Relaxed structures from a DFT study of the gas-phase ligand exchange TaF5 + TiCl4 → TaClF4 + TiCl3F

They can include metastable forms and fragments. Learned potentials proposed many of the starting structures.

An intermediate (4 Cl, 5 F, 1 Ta and 1 Ti atoms, singlet), relaxed in ωB97X-D3(BJ):
11
pbc="F F F"
Ta -0.702 -1.324 -0.383
F -2.476 -1.345 0.137
F -0.844 0.614 -0.847
F -0.2 -0.344 1.284
F -0.232 -2.955 0.341
F -0.97 -1.853 -2.13
Ti 0.697 1.372 0.405
Cl 1.455 2.622 -1.179
Cl 2.352 1.286 1.784
Cl 1.617 -0.748 -0.826
Cl -0.697 2.673 1.414

An intermediate (4 Cl, 5 F, 1 Ta and 1 Ti atoms, singlet), relaxed in ωB97X-D3(BJ):
11
pbc="F F F"
Ta 1.063 -1.042 0.759
F 2.498 -1.936 0.02
F 2.01 0.539 1.097
F 0.485 -0.116 -0.926
F 1.142 -1.606 2.517
F -0.205 -2.335 0.278
Ti -1.167 1.149 -0.853
Cl 0.092 2.712 -1.625
Cl -2.888 2.31 -0.233
Cl -0.98 0.36 1.382
Cl -2.051 -0.035 -2.416
